Relaxed point defects in Zn3Al4Ga2Se12 (C2)

Each is one defect in a periodic cell, named by the atoms that it adds and removes. Nearby atoms may have rearranged, and its site needn't be the most stable one. Unless it was free, the lattice is the bulk crystal's, which may come from another functional.

One Se vacancy (Al12Ga6Se35Zn9, charge +2), relaxed in r2SCAN+rVV10:
62
Lattice="0 -10.8987 0 -5.2499 -5.4494 -10.4805 10.4884 -5.4494 -5.2456" pbc="T T T"
Se 3.538 -15.044 -14.862
Se 3.376 -20.598 -14.788
Ga 1.682 -16.382 -13.886
Se 6.132 -12.18 -13.914
Zn 4.207 -18.742 -13.593
Al 4.409 -13.647 -13.115
Se -0.136 -15.073 -13.033
Se 2.561 -12.244 -12.33
Se 2.713 -17.601 -12.123
Al 0.777 -13.682 -11.367
Zn 0.869 -8.144 -11.448
Se 5.186 -15.061 -11.334
Se 7.744 -12.11 -10.547
Se -0.935 -6.707 -10.54
Se -0.785 -12.161 -10.439
Al 3.031 -11.221 -10.267
Zn -2.607 -13.668 -9.655
Se 1.798 -15.055 -9.634
Al 6.18 -13.645 -9.636
Se 1.726 -9.503 -9.597
Al -2.588 -8.15 -9.613
Zn 6.353 -7.814 -9.219
Se -4.328 -12.116 -8.926
Se 4.308 -6.686 -8.871
Se 4.395 -12.244 -8.642
Ga 8.724 -10.966 -8.65
Ga -0.039 -5.53 -8.637
Se -1.643 -9.563 -7.953
Se 7.08 -15.046 -7.949
Se -1.848 -15.067 -7.773
Al 2.593 -13.687 -7.812
Se 6.901 -9.613 -7.757
Zn 2.683 -8.151 -7.749
Ga 5.271 -16.372 -7.059
Ga -3.45 -10.903 -7.107
Se 0.865 -12.213 -7.039
Se 9.588 -6.759 -7.029
Se 9.676 -12.164 -6.863
Se 0.948 -6.695 -6.849
Se 3.437 -15.066 -6.056
Al -0.871 -13.658 -6.141
Zn 7.905 -13.626 -6.107
Se 3.616 -9.687 -6.148
Al 7.847 -8.166 -6.091
Zn -0.843 -8.136 -6.087
Se 6.061 -12.182 -5.285
Se -2.487 -12.138 -5.26
Al 1.735 -10.764 -5.235
Se 6.176 -6.727 -5.198
Al 4.388 -13.604 -4.355
Zn 4.302 -8.159 -4.392
Se 0.05 -4.143 -4.381
Se -0.115 -9.639 -4.33
Se 2.541 -6.705 -3.612
Se 2.629 -12.197 -3.455
Se 5.334 -4.167 -2.738
Zn 0.867 -8.186 -2.628
Al 0.876 -2.717 -2.619
Ga 3.523 -5.503 -1.845
Se 1.846 -9.662 -0.935
Se 1.703 -4.121 -0.851
Al 0.016 -10.78 -0.01

One Se vacancy (Al12Ga6Se35Zn9, charge -2), relaxed in r2SCAN+rVV10:
62
Lattice="0 -10.8987 0 -5.2499 -5.4494 -10.4805 10.4884 -5.4494 -5.2456" pbc="T T T"
Al 5.243 -21.68 -15.704
Se 3.398 -20.557 -14.777
Se 3.493 -15.021 -14.831
Se 6.007 -17.563 -14.068
Se 6.116 -12.246 -13.944
Ga 1.629 -16.386 -13.794
Zn 4.338 -19.045 -13.071
Al 4.313 -13.59 -13.061
Se 0.027 -14.954 -12.814
Se 2.531 -12.368 -12.092
Se 2.632 -17.619 -12.048
Se -3.434 -15.069 -11.369
Se 5.349 -9.637 -11.43
Se 5.216 -15.001 -11.309
Zn 0.838 -8.231 -11.348
Se -1.08 -6.871 -10.662
Al 1.022 -14.027 -10.56
Se 7.836 -12.144 -10.53
Al 3.54 -10.821 -10.508
Se -0.778 -12.274 -10.358
Zn 6.066 -8.146 -9.658
Al 6.165 -13.556 -9.59
Se 1.702 -9.672 -9.58
Al -2.644 -8.253 -9.645
Zn -2.69 -13.594 -9.543
Ga 0.104 -16.101 -9.195
Se 4.304 -6.684 -8.878
Se 4.496 -12.091 -8.645
Ga 8.716 -10.933 -8.643
Al 2.524 -13.546 -8.315
Se 7.073 -15.03 -7.948
Se -1.677 -9.576 -7.936
Zn 2.589 -8.134 -7.868
Se -1.807 -15.065 -7.799
Se 6.927 -9.554 -7.782
Se 0.897 -6.541 -7.203
Ga 5.224 -16.36 -7.085
Ga -3.455 -10.938 -7.053
Se 0.858 -12.191 -7.006
Se 9.65 -12.167 -6.861
Se 3.397 -14.932 -6.284
Al -0.901 -13.62 -6.185
Zn -0.732 -8.019 -6.216
Zn 7.877 -13.626 -6.071
Se 3.576 -9.597 -6.121
Al 7.834 -8.149 -6.098
Al 1.728 -10.77 -5.26
Se -2.541 -12.177 -5.194
Se 6.04 -12.172 -5.234
Se 6.165 -6.711 -5.214
Al 4.335 -13.654 -4.444
Se -0.094 -9.555 -4.4
Se 0.046 -4.132 -4.402
Zn 4.385 -8.224 -4.258
Se 2.575 -6.735 -3.622
Se 2.625 -12.207 -3.47
Se 5.303 -4.196 -2.781
Zn 0.86 -8.177 -2.623
Al 0.903 -2.762 -2.619
Ga 3.616 -5.638 -1.81
Se -0.861 -1.327 -1.773
Se 1.692 -4.252 -0.894

One Se vacancy (Al12Ga6Se35Zn9, charge +1, atomic moments summing to 0.4 μB), relaxed in r2SCAN+rVV10:
62
Lattice="0 -10.8987 0 -5.2499 -5.4494 -10.4805 10.4884 -5.4494 -5.2456" pbc="T T T"
Se 3.529 -15.054 -14.858
Ga 1.672 -16.386 -13.864
Se 6.125 -12.189 -13.915
Zn 4.205 -18.811 -13.506
Al 4.363 -13.623 -13.104
Se -0.109 -15.032 -12.998
Se 2.62 -12.207 -12.269
Se 2.699 -17.613 -12.102
Al 0.852 -13.607 -11.354
Se 5.184 -15.045 -11.333
Zn 0.907 -8.197 -11.343
Al -5.24 -16.239 -10.481
Se 7.747 -12.128 -10.542
Al 3.594 -10.754 -10.511
Se -0.929 -6.726 -10.527
Se -0.802 -12.162 -10.435
Zn -2.61 -13.662 -9.661
Se 1.796 -15.038 -9.63
Al 6.144 -13.622 -9.602
Se 1.709 -9.663 -9.593
Al -2.597 -8.154 -9.607
Zn 6.272 -7.92 -9.293
Se -4.357 -12.151 -8.892
Se 4.284 -6.719 -8.871
Se 4.4 -12.22 -8.685
Ga 8.711 -10.975 -8.653
Ga -0.034 -5.516 -8.639
Se 7.069 -15.064 -7.95
Al 2.621 -13.621 -7.866
Se -1.66 -9.573 -7.947
Se -1.852 -15.066 -7.774
Zn 2.602 -8.215 -7.839
Se 6.893 -9.629 -7.747
Ga 5.249 -16.388 -7.071
Ga -3.474 -10.903 -7.093
Se 0.847 -12.213 -7.04
Se 9.577 -6.767 -7.021
Se 9.657 -12.174 -6.862
Se 0.941 -6.709 -6.86
Se 3.427 -15.038 -6.087
Al -0.877 -13.657 -6.139
Zn 7.883 -13.642 -6.103
Se 3.588 -9.669 -6.148
Al 7.83 -8.175 -6.084
Zn -0.849 -8.141 -6.086
Se -2.532 -12.178 -5.255
Se 6.055 -12.178 -5.271
Al 1.727 -10.777 -5.245
Se 6.161 -6.728 -5.202
Al 4.382 -13.614 -4.36
Zn 4.296 -8.168 -4.379
Se 0.043 -4.148 -4.377
Se 8.616 -15.16 -4.309
Se -0.122 -9.654 -4.331
Se 2.533 -6.706 -3.609
Se 2.619 -12.206 -3.455
Se 5.322 -4.149 -2.719
Zn 0.853 -8.189 -2.63
Al 0.867 -2.722 -2.613
Ga 3.527 -5.509 -1.842
Se 1.834 -9.667 -0.936
Se 1.697 -4.128 -0.849

One Se vacancy (Al12Ga6Se35Zn9, charge -1, atomic moments summing to 0.5 μB), relaxed in r2SCAN+rVV10:
62
Lattice="0 -10.8987 0 -5.2499 -5.4494 -10.4805 10.4884 -5.4494 -5.2456" pbc="T T T"
Al 5.226 -21.677 -15.704
Se 3.388 -20.555 -14.763
Se 3.499 -15.034 -14.842
Se 6.01 -17.564 -14.076
Se 6.105 -12.224 -13.931
Ga 1.653 -16.395 -13.804
Zn 4.352 -19.051 -13.065
Al 4.324 -13.617 -13.068
Se -0.021 -15.002 -12.838
Se 2.527 -12.383 -12.076
Se 2.656 -17.603 -12.045
Se 5.337 -9.66 -11.414
Se 5.22 -15.013 -11.313
Zn 0.865 -8.202 -11.344
Al 0.949 -13.964 -10.758
Se -1.017 -6.782 -10.625
Se 7.821 -12.14 -10.532
Al 3.512 -10.811 -10.482
Se -0.796 -12.255 -10.377
Zn 6.07 -8.155 -9.653
Zn -2.717 -13.592 -9.593
Al 6.177 -13.586 -9.592
Se 1.673 -9.659 -9.567
Al -2.621 -8.189 -9.629
Ga 0.103 -16.116 -9.039
Se 4.312 -6.676 -8.881
Se 4.43 -12.178 -8.664
Ga 8.713 -10.942 -8.637
Al 2.519 -13.645 -8.2
Se -1.657 -9.563 -7.957
Se 7.091 -15.036 -7.938
Zn 2.611 -8.136 -7.879
Se -1.804 -15.054 -7.825
Se 6.916 -9.57 -7.784
Ga 5.256 -16.377 -7.084
Ga -3.444 -10.928 -7.075
Se 0.928 -6.543 -7.135
Se 0.861 -12.224 -7.047
Se 9.666 -12.163 -6.859
Se 3.401 -14.982 -6.243
Al -0.9 -13.628 -6.167
Zn -0.759 -8.03 -6.209
Zn 7.891 -13.621 -6.062
Se 3.596 -9.602 -6.138
Al 7.829 -8.16 -6.102
Al 1.747 -10.772 -5.286
Se -2.542 -12.18 -5.213
Se 6.048 -12.161 -5.244
Se 6.172 -6.715 -5.2
Al 4.35 -13.636 -4.435
Se -0.084 -9.573 -4.425
Se 0.048 -4.135 -4.395
Zn 4.368 -8.202 -4.278
Se 2.569 -6.724 -3.617
Se 2.622 -12.202 -3.487
Se 5.312 -4.168 -2.766
Zn 0.853 -8.182 -2.638
Al 0.889 -2.74 -2.621
Ga 3.599 -5.593 -1.824
Se -0.881 -1.318 -1.778
Se 1.805 -9.637 -0.91
Se 1.715 -4.189 -0.878

One Zn vacancy (Al12Ga6Se36Zn8, charge -2), relaxed in r2SCAN+rVV10:
62
Lattice="0 -10.8987 0 -5.2499 -5.4494 -10.4805 10.4884 -5.4494 -5.2456" pbc="T T T"
Se 3.55 -15.038 -14.871
Se 3.39 -20.568 -14.799
Ga 1.714 -16.389 -13.864
Zn 4.435 -19.02 -13.171
Al 4.384 -13.614 -13.104
Se -0.072 -15.024 -13.018
Se 2.606 -12.217 -12.271
Se 2.683 -17.63 -12.118
Se 5.321 -9.642 -11.408
Se -3.386 -15.083 -11.342
Se 5.206 -15.02 -11.338
Al 0.79 -13.562 -11.328
Se -3.522 -9.582 -11.343
Zn 0.89 -8.158 -11.323
Se -0.901 -12.243 -10.452
Se 7.802 -12.152 -10.528
Al 3.488 -10.768 -10.502
Se -0.929 -6.707 -10.477
Zn 6.103 -8.157 -9.66
Se 1.793 -15.022 -9.634
Al 6.144 -13.602 -9.625
Se 1.635 -9.674 -9.57
Al -2.597 -8.162 -9.605
Se -4.339 -12.247 -8.9
Se 4.304 -6.725 -8.857
Se 4.38 -12.194 -8.703
Se -4.369 -6.753 -8.721
Ga 8.719 -10.956 -8.634
Ga -0.102 -5.426 -8.564
Se 7.065 -15.017 -7.948
Se -1.856 -14.929 -7.869
Al 2.604 -13.609 -7.883
Se -1.696 -9.587 -7.94
Zn 2.595 -8.195 -7.876
Se 6.905 -9.595 -7.786
Ga -3.501 -11.035 -7.154
Ga 5.278 -16.402 -7.096
Se 0.856 -12.217 -6.998
Se 9.578 -6.773 -7.019
Se 0.938 -6.714 -6.868
Al -0.952 -13.665 -6.155
Se 3.579 -9.655 -6.16
Se 3.453 -15.018 -6.112
Zn 7.929 -13.616 -6.064
Zn -0.839 -8.174 -6.106
Al 7.833 -8.18 -6.118
Se 6.06 -12.163 -5.274
Se -2.548 -12.156 -5.197
Al 1.734 -10.777 -5.234
Se 6.165 -6.734 -5.213
Al 4.394 -13.607 -4.366
Zn 4.289 -8.167 -4.375
Se 0.044 -4.115 -4.374
Se -0.094 -9.636 -4.325
Se 2.538 -6.693 -3.627
Se 2.641 -12.197 -3.449
Se 5.324 -4.124 -2.718
Al 0.875 -2.713 -2.597
Zn 0.936 -8.247 -2.549
Ga 3.583 -5.569 -1.819
Se -0.797 -6.722 -1.631
Al 0.038 -10.71 -0.045

One Zn vacancy (Al12Ga6Se36Zn8, charge -1, atomic moments summing to 0.6 μB), relaxed in r2SCAN+rVV10:
62
Lattice="0 -10.8987 0 -5.2499 -5.4494 -10.4805 10.4884 -5.4494 -5.2456" pbc="T T T"
Al 5.229 -21.632 -15.697
Se 3.564 -15.045 -14.887
Ga 1.709 -16.387 -13.881
Zn 4.366 -19.074 -13.143
Al 4.385 -13.629 -13.113
Se -0.075 -15.029 -13.018
Se 2.616 -12.229 -12.278
Se 2.688 -17.609 -12.12
Se 5.238 -15.081 -11.4
Se 5.329 -9.65 -11.416
Al 0.801 -13.57 -11.333
Se -3.513 -9.599 -11.334
Zn 0.885 -8.142 -11.327
Se -3.487 -14.777 -11.048
Se 7.793 -12.177 -10.549
Al 3.488 -10.775 -10.509
Se -0.954 -6.675 -10.498
Se -0.871 -12.23 -10.447
Al 6.149 -13.649 -9.653
Zn 6.068 -8.147 -9.663
Se 1.785 -15.026 -9.629
Se 1.64 -9.663 -9.582
Al -2.58 -8.166 -9.615
Se -4.414 -12.3 -9.001
Se 4.288 -6.711 -8.855
Se 4.393 -12.223 -8.733
Ga 8.697 -10.954 -8.664
Se -4.35 -6.762 -8.699
Ga -0.101 -5.429 -8.571
Se 7.071 -15.043 -7.961
Se -1.674 -9.606 -7.958
Al 2.613 -13.614 -7.88
Zn 2.595 -8.197 -7.876
Se -1.848 -14.955 -7.806
Se 6.923 -9.558 -7.797
Ga -3.444 -11.092 -7.206
Ga 5.272 -16.399 -7.093
Se 0.862 -12.214 -7.005
Se 9.658 -12.163 -6.897
Se 0.932 -6.724 -6.872
Se 3.585 -9.664 -6.171
Se 3.452 -15.011 -6.095
Al -0.913 -13.669 -6.133
Zn 7.901 -13.622 -6.094
Zn -0.833 -8.186 -6.091
Al 7.858 -8.156 -6.122
Se 6.055 -12.154 -5.289
Se -2.554 -12.17 -5.225
Al 1.745 -10.781 -5.239
Se 6.175 -6.73 -5.216
Al 4.398 -13.591 -4.357
Zn 4.314 -8.181 -4.392
Se 0.058 -4.124 -4.356
Se 8.58 -15.127 -4.318
Se -0.072 -9.645 -4.285
Se 2.561 -6.703 -3.631
Se 2.638 -12.175 -3.423
Se 5.325 -4.113 -2.715
Zn 0.929 -8.199 -2.564
Al 0.896 -2.727 -2.589
Ga 3.599 -5.571 -1.821
Se -0.863 -1.289 -1.775

One Ga vacancy (Al12Ga5Se36Zn9, charge -3), relaxed in r2SCAN+rVV10:
62
Lattice="0 -10.8987 0 -5.2499 -5.4494 -10.4805 10.4884 -5.4494 -5.2456" pbc="T T T"
Se 3.512 -15.022 -14.851
Se 6.028 -17.592 -14.105
Ga 1.681 -16.402 -13.823
Zn 4.368 -19.066 -13.094
Al 4.37 -13.582 -13.103
Se -0.068 -14.984 -12.992
Se 2.611 -12.163 -12.287
Se 2.643 -17.662 -12.095
Se -3.401 -15.051 -11.365
Se 5.373 -9.657 -11.424
Se 5.176 -15.013 -11.339
Al 0.907 -13.621 -11.26
Zn 0.752 -8.14 -11.264
Al -5.204 -16.228 -10.467
Se -0.835 -12.183 -10.459
Se 7.836 -12.21 -10.53
Al 3.513 -10.746 -10.493
Se -0.952 -6.702 -10.488
Al -2.49 -8.163 -9.691
Zn 6.07 -8.139 -9.662
Se 1.766 -15.018 -9.611
Al 6.135 -13.582 -9.618
Se 1.686 -9.65 -9.57
Zn -2.633 -13.678 -9.443
Se 4.272 -6.758 -8.845
Se 4.402 -12.164 -8.693
Ga 8.718 -10.949 -8.68
Se -4.33 -6.794 -8.723
Se 7.043 -15.027 -7.952
Al 2.575 -13.616 -7.966
Se -1.696 -9.58 -7.933
Se -1.692 -15.095 -7.805
Se 6.927 -9.576 -7.792
Zn 2.492 -8.151 -7.741
Ga 5.229 -16.4 -7.117
Ga -3.47 -10.932 -7.094
Se 0.857 -12.2 -7
Se 0.915 -6.646 -6.933
Al -0.997 -13.633 -6.221
Se 3.439 -14.996 -6.134
Zn 7.909 -13.621 -6.098
Se 3.61 -9.704 -6.137
Al 7.836 -8.163 -6.12
Zn -0.649 -8.133 -6.123
Se 6.067 -12.178 -5.252
Se -2.575 -12.13 -5.192
Al 1.749 -10.807 -5.232
Se 6.163 -6.723 -5.235
Al 4.393 -13.642 -4.37
Zn 4.3 -8.182 -4.388
Se 0.017 -4.095 -4.408
Se 8.67 -15.106 -4.34
Se -0.098 -9.704 -4.301
Se 2.53 -6.695 -3.665
Se 2.643 -12.23 -3.44
Se 5.323 -4.171 -2.729
Zn 0.887 -8.204 -2.643
Al 0.879 -2.758 -2.618
Ga 3.523 -5.546 -1.859
Se -0.876 -1.317 -1.765
Se -0.819 -6.721 -1.651
Se 1.672 -4.189 -0.864

One Ga vacancy (Al12Ga5Se36Zn9, charge -2, atomic moments summing to 0.6 μB), relaxed in r2SCAN+rVV10:
62
Lattice="0 -10.8987 0 -5.2499 -5.4494 -10.4805 10.4884 -5.4494 -5.2456" pbc="T T T"
Se 3.512 -15.033 -14.859
Se 6.008 -17.588 -14.111
Ga 1.678 -16.408 -13.84
Zn 4.36 -19.075 -13.103
Al 4.368 -13.605 -13.106
Se -0.073 -15.007 -12.981
Se 2.616 -12.168 -12.315
Se 2.652 -17.646 -12.098
Se -3.375 -15.1 -11.354
Se 5.379 -9.651 -11.429
Se 5.162 -15.023 -11.328
Al 0.905 -13.603 -11.278
Zn 0.815 -8.15 -11.264
Al -5.211 -16.238 -10.468
Se -0.856 -12.173 -10.5
Se 7.832 -12.198 -10.528
Al 3.543 -10.784 -10.514
Se -0.745 -6.722 -10.096
Se 1.783 -14.98 -9.624
Al 6.142 -13.596 -9.614
Se 1.691 -9.718 -9.599
Al -2.499 -8.167 -9.604
Zn 6.071 -8.153 -9.647
Zn -2.653 -13.657 -9.463
Se 4.272 -6.748 -8.848
Se 4.427 -12.16 -8.687
Ga 8.727 -10.951 -8.666
Se -4.332 -6.79 -8.703
Al 2.585 -13.589 -7.968
Se 7.048 -15.031 -7.944
Se -1.716 -9.656 -7.916
Se -1.712 -15.046 -7.798
Se 6.929 -9.585 -7.784
Zn 2.512 -8.197 -7.842
Se 0.721 -6.716 -7.287
Ga 5.234 -16.399 -7.107
Ga -3.514 -10.974 -7.063
Se 0.86 -12.191 -6.985
Al -1 -13.61 -6.198
Se 3.578 -9.645 -6.155
Se 3.422 -15.002 -6.142
Zn 7.912 -13.615 -6.098
Zn -0.746 -8.182 -6.144
Al 7.833 -8.163 -6.116
Se 6.054 -12.168 -5.277
Se -2.583 -12.126 -5.158
Al 1.75 -10.788 -5.232
Se 6.168 -6.714 -5.22
Al 4.382 -13.623 -4.391
Zn 4.327 -8.184 -4.375
Se 0.029 -4.104 -4.412
Se 8.667 -15.112 -4.345
Se -0.079 -9.644 -4.311
Se 2.526 -6.714 -3.676
Se 2.653 -12.204 -3.425
Se 5.309 -4.12 -2.715
Zn 0.902 -8.206 -2.593
Al 0.873 -2.732 -2.631
Ga 3.517 -5.517 -1.888
Se -0.886 -1.309 -1.778
Se -0.802 -6.711 -1.63
Se 1.724 -4.118 -0.862

One Al vacancy (Al11Ga6Se36Zn9, charge -3), loosely relaxed in r2SCAN+rVV10:
62
Lattice="0 -10.8987 0 -5.2499 -5.4494 -10.4805 10.4884 -5.4494 -5.2456" pbc="T T T"
Se 3.441 -20.573 -14.813
Se 3.55 -14.972 -14.84
Se 6.056 -17.589 -14.049
Ga 1.797 -16.279 -13.962
Se 6.087 -12.267 -13.938
Zn 4.361 -19.075 -13.108
Se -0.086 -15.038 -12.993
Ga 6.93 -16.278 -12.253
Se 2.642 -12.27 -12.277
Se 2.664 -17.593 -12.165
Se 5.18 -14.966 -11.376
Al 0.901 -13.517 -11.414
Se 5.285 -9.672 -11.401
Se -3.525 -9.561 -11.333
Zn 0.948 -8.167 -11.343
Al 3.413 -10.877 -10.568
Se -0.853 -12.187 -10.452
Se 7.794 -12.189 -10.502
Se -0.908 -6.736 -10.518
Al -5.172 -5.424 -10.401
Al 6.114 -13.711 -9.672
Zn 6.048 -8.173 -9.682
Se 1.767 -15.012 -9.634
Zn -2.713 -13.608 -9.621
Se 1.661 -9.643 -9.553
Al -2.659 -8.067 -9.554
Se 4.294 -6.7 -8.866
Se 4.398 -12.217 -8.702
Ga -0.034 -5.487 -8.653
Ga 8.667 -10.968 -8.631
Se -1.675 -9.59 -7.976
Se 7.089 -15.02 -7.922
Al 2.648 -13.623 -7.891
Zn 2.632 -8.182 -7.867
Se -1.844 -15.047 -7.769
Se 6.891 -9.566 -7.813
Ga 5.308 -16.414 -7.099
Se 0.866 -12.227 -7.019
Se 9.58 -6.77 -7.029
Se 0.931 -6.71 -6.872
Se 3.451 -15.039 -6.112
Al -0.92 -13.624 -6.115
Zn 7.927 -13.626 -6.052
Se 3.585 -9.647 -6.139
Al 7.863 -8.262 -6.058
Zn -0.867 -8.173 -6.141
Se 6.05 -12.189 -5.27
Se -2.562 -12.186 -5.217
Al 1.746 -10.784 -5.242
Se 6.182 -6.74 -5.231
Al 4.407 -13.628 -4.372
Se 0.034 -4.14 -4.374
Se -0.096 -9.65 -4.348
Zn 4.353 -8.171 -4.346
Se 2.554 -6.71 -3.612
Se 2.625 -12.227 -3.465
Se 5.336 -4.153 -2.721
Zn 0.853 -8.185 -2.618
Al 0.842 -2.724 -2.596
Ga 3.523 -5.487 -1.835
Se -0.806 -6.702 -1.619
Se 1.831 -9.639 -0.931

One Al vacancy (Al11Ga6Se36Zn9, charge -2, atomic moments summing to 0.7 μB), relaxed in r2SCAN+rVV10:
62
Lattice="0 -10.8987 0 -5.2499 -5.4494 -10.4805 10.4884 -5.4494 -5.2456" pbc="T T T"
Se 3.424 -20.573 -14.797
Se 6.062 -17.595 -14.061
Se 6.004 -12.358 -13.964
Ga 1.792 -16.298 -13.948
Zn 4.364 -19.07 -13.104
Se -0.061 -15.024 -13.012
Ga 6.935 -16.292 -12.264
Se 2.722 -12.356 -12.253
Se 2.671 -17.591 -12.148
Se -3.417 -15.092 -11.385
Al 0.903 -13.528 -11.4
Se 5.306 -9.676 -11.412
Se 5.15 -15.033 -11.308
Zn 0.925 -8.15 -11.345
Al 3.43 -10.866 -10.571
Se -0.828 -12.169 -10.45
Se 7.788 -12.178 -10.516
Se -0.929 -6.721 -10.517
Al -5.188 -5.41 -10.397
Al 6.112 -13.672 -9.658
Zn 6.057 -8.167 -9.685
Se 1.769 -15.018 -9.624
Zn -2.679 -13.599 -9.621
Se 1.659 -9.647 -9.583
Al -2.66 -8.082 -9.568
Se 4.302 -6.7 -8.868
Se 4.397 -12.199 -8.689
Ga 8.661 -10.949 -8.636
Ga -0.034 -5.492 -8.647
Se -1.693 -9.579 -7.958
Se 7.092 -15.016 -7.929
Al 2.642 -13.615 -7.884
Zn 2.61 -8.186 -7.89
Se -1.845 -15.05 -7.772
Se 6.882 -9.559 -7.802
Ga 5.312 -16.404 -7.095
Se 0.859 -12.22 -7.018
Se 9.582 -6.744 -7.044
Se 9.667 -12.152 -6.866
Se 0.935 -6.712 -6.871
Se 3.579 -9.639 -6.156
Se 3.462 -15.032 -6.11
Al -0.924 -13.62 -6.119
Zn -0.857 -8.17 -6.123
Al 7.866 -8.214 -6.076
Zn 7.91 -13.623 -6.044
Se 6.047 -12.175 -5.282
Se -2.563 -12.174 -5.205
Al 1.744 -10.776 -5.242
Se 6.188 -6.729 -5.213
Al 4.409 -13.62 -4.365
Se 8.828 -9.595 -4.438
Zn 4.341 -8.169 -4.365
Se 0.027 -4.135 -4.377
Se -0.093 -9.64 -4.332
Se 2.549 -6.712 -3.616
Se 2.628 -12.219 -3.462
Se 5.338 -4.15 -2.714
Zn 0.872 -8.184 -2.596
Al 0.846 -2.717 -2.603
Ga 3.528 -5.495 -1.843
Se 1.726 -4.119 -0.865

One interstitial Se atom (Al12Ga6Se37Zn9, charge -2), loosely relaxed in r2SCAN+rVV10:
64
Lattice="0 -10.8987 0 -5.2499 -5.4494 -10.4805 10.4884 -5.4494 -5.2456" pbc="T T T"
Al 5.42 -21.466 -15.286
Se 3.368 -20.435 -14.772
Ga 1.593 -16.48 -13.878
Al 4.423 -13.438 -13.533
Zn 4.295 -18.937 -13.103
Se 2.585 -12.21 -12.407
Se 2.592 -17.578 -12.044
Se 5.09 -14.901 -11.593
Se 5.25 -9.614 -11.459
Se -3.386 -15.068 -11.352
Al 0.874 -13.631 -11.44
Zn 0.866 -8.193 -11.312
Se 7.641 -17.511 -10.72
Al 3.44 -10.827 -10.596
Se 7.816 -12.258 -10.526
Se -0.746 -12.186 -10.454
Se -0.922 -6.651 -10.545
Al 6.086 -13.676 -9.738
Zn 6.044 -8.178 -9.689
Se 1.779 -15.002 -9.64
Zn -2.61 -13.588 -9.557
Se 1.626 -9.729 -9.591
Al -2.627 -8.009 -9.603
Se -4.518 -12.162 -9.056
Se 4.261 -6.726 -8.932
Se 4.344 -12.237 -8.788
Ga -0.09 -5.421 -8.613
Se -3.964 -6.498 -8.263
Se -1.702 -9.595 -8.069
Se 7.041 -15.047 -8.035
Al 2.562 -13.59 -7.863
Se 6.879 -9.703 -7.919
Zn 2.631 -8.25 -7.936
Se -1.711 -14.836 -7.637
Ga -3.639 -10.849 -7.332
Ga 5.268 -16.434 -7.17
Se 0.935 -6.797 -6.989
Se 0.821 -12.211 -6.908
Al 7.961 -8.186 -6.417
Se 3.437 -15.07 -6.161
Zn 7.902 -13.62 -6.163
Se 3.625 -9.667 -6.198
Zn -0.842 -8.224 -6.188
Al -0.895 -13.491 -5.628
Se 9.89 -7.261 -5.384
Se 6.254 -6.77 -5.381
Se 6.008 -12.232 -5.334
Al 1.81 -10.791 -5.216
Se 0.222 -4.531 -4.58
Zn 4.428 -8.163 -4.467
Al 4.402 -13.682 -4.414
Se 8.542 -9.755 -4.417
Se -0.013 -9.578 -4.365
Se 2.654 -6.741 -3.603
Se 2.684 -12.299 -3.47
Ga -1.728 -5.564 -3.469
Se -1.013 -12.56 -3.144
Al 0.892 -2.944 -2.841
Se 5.365 -4.164 -2.738
Se 5.08 -9.599 -2.556
Zn 0.909 -8.156 -2.605
Ga 3.578 -5.503 -1.821
Se -0.804 -6.716 -1.643
Se 1.769 -4.1 -0.892

One interstitial Se atom (Al12Ga6Se37Zn9, charge -1, atomic moments summing to 0.6 μB), relaxed in r2SCAN+rVV10:
64
Lattice="0 -10.8987 0 -5.2499 -5.4494 -10.4805 10.4884 -5.4494 -5.2456" pbc="T T T"
Al 5.417 -21.441 -15.229
Se 3.368 -20.421 -14.729
Ga 1.556 -16.489 -13.854
Al 4.441 -13.555 -13.393
Zn 4.314 -18.921 -13.068
Se 2.631 -12.229 -12.389
Se 2.58 -17.585 -12.035
Se 5.187 -15.004 -11.502
Al 0.858 -13.605 -11.462
Se 5.303 -9.598 -11.453
Zn 0.875 -8.249 -11.364
Al 3.489 -10.815 -10.592
Se -0.934 -6.724 -10.605
Se -0.776 -12.14 -10.512
Se 1.811 -15.01 -9.712
Al 6.138 -13.657 -9.719
Zn -2.627 -13.558 -9.71
Se 1.664 -9.718 -9.608
Zn 6.106 -8.221 -9.637
Al -2.635 -8.065 -9.612
Se -4.458 -12.144 -8.966
Se 4.339 -6.713 -8.944
Se 4.393 -12.229 -8.796
Ga 8.722 -10.984 -8.662
Ga -0.009 -5.503 -8.744
Se -3.983 -6.574 -8.218
Se -1.638 -9.6 -8.068
Se 7.059 -15.015 -7.999
Zn 2.658 -8.203 -7.963
Se -1.768 -14.992 -7.872
Al 2.628 -13.62 -7.932
Se 6.856 -9.716 -7.827
Ga -3.479 -10.912 -7.226
Ga 5.293 -16.423 -7.148
Se 0.873 -12.219 -7.055
Se 0.959 -6.739 -6.988
Al 7.891 -8.203 -6.265
Se 3.425 -15.071 -6.182
Se 3.611 -9.654 -6.228
Zn -0.821 -8.182 -6.209
Al -0.871 -13.654 -6.146
Zn 7.904 -13.593 -6.116
Se -2.599 -12.197 -5.367
Se 5.972 -12.231 -5.309
Al 1.777 -10.775 -5.289
Se 9.991 -7.275 -5.302
Se -2.639 -6.763 -5.275
Se 6.222 -6.743 -5.301
Zn 4.363 -8.155 -4.465
Se 0.093 -4.292 -4.532
Al 4.335 -13.673 -4.414
Se 8.549 -9.774 -4.371
Se -0.063 -9.616 -4.414
Se 2.558 -6.74 -3.652
Se 2.591 -12.246 -3.509
Se 5.319 -4.183 -2.781
Al 0.741 -2.749 -2.772
Se -1.216 -12.305 -2.669
Se 5.055 -9.582 -2.556
Zn 0.855 -8.197 -2.641
Ga 3.497 -5.487 -1.889
Se -0.787 -6.712 -1.627
Se 1.82 -9.664 -0.91
Se 1.709 -4.08 -0.932
